Relaxed structures: Fm-3m LaS(100) on Fm-3m PaAs(100)

1 cell of LaS(100) on 1 of PaAs(100), with [01-1] along [011]; the film is strained by −1.7% and −1.7% in the plane and +0.7% along its normal. The learned potential PET-MAD placed the film on the substrate, for up to three pairs of terminations. DFT then relaxed up to 6 Å on each side of the interface, with the rest of the substrate held and the rest of the film rigid, and the same atoms of each slab alone.

The interface (4 As, 4 La, 4 Pa and 4 S atoms), relaxed in r2SCAN+rVV10:
16
Lattice="4.0782 0 0 0 4.0782 0 0 0 34.56" pbc="T T F"
As 0.005 4.049 6.945
Pa 2.049 2.017 7.315
Pa 0.011 0 9.946
As 2.045 2.04 10.054
As 0.008 0.015 12.857
Pa 2.048 2.054 12.882
Pa 0.01 0.027 15.754
As 2.048 2.066 15.76
S 0.009 0.036 18.619
La 2.048 2.076 18.702
La 0.009 0.043 21.606
S 2.048 2.082 21.62
S 0.008 0.045 24.526
La 2.049 2.083 24.533
La 0.008 0.046 27.351
S 2.048 2.086 27.605

The slab of Fm-3m PaAs(100) alone (4 As and 4 Pa atoms), relaxed in r2SCAN+rVV10:
8
Lattice="4.0782 0 0 0 4.0782 0 0 0 22.4" pbc="T T F"
As 0.005 4.049 6.706
Pa 2.049 2.017 7.076
Pa 0.011 0 9.706
As 2.045 2.04 9.815
As 0.007 0.001 12.546
Pa 2.046 2.04 12.691
Pa 0.004 0 15.335
As 2.044 2.04 15.721

The strained slab of Fm-3m LaS(100) alone (4 La and 4 S atoms), relaxed in r2SCAN+rVV10:
8
Lattice="4.0782 0 0 0 4.0782 0 0 0 22.4" pbc="T T F"
S 0.009 0.051 6.68
La 2.048 2.09 6.958
La 0.01 0.049 9.751
S 2.049 2.088 9.761
S 0.011 0.048 12.662
La 2.051 2.086 12.668
La 0.011 0.049 15.486
S 2.051 2.088 15.74
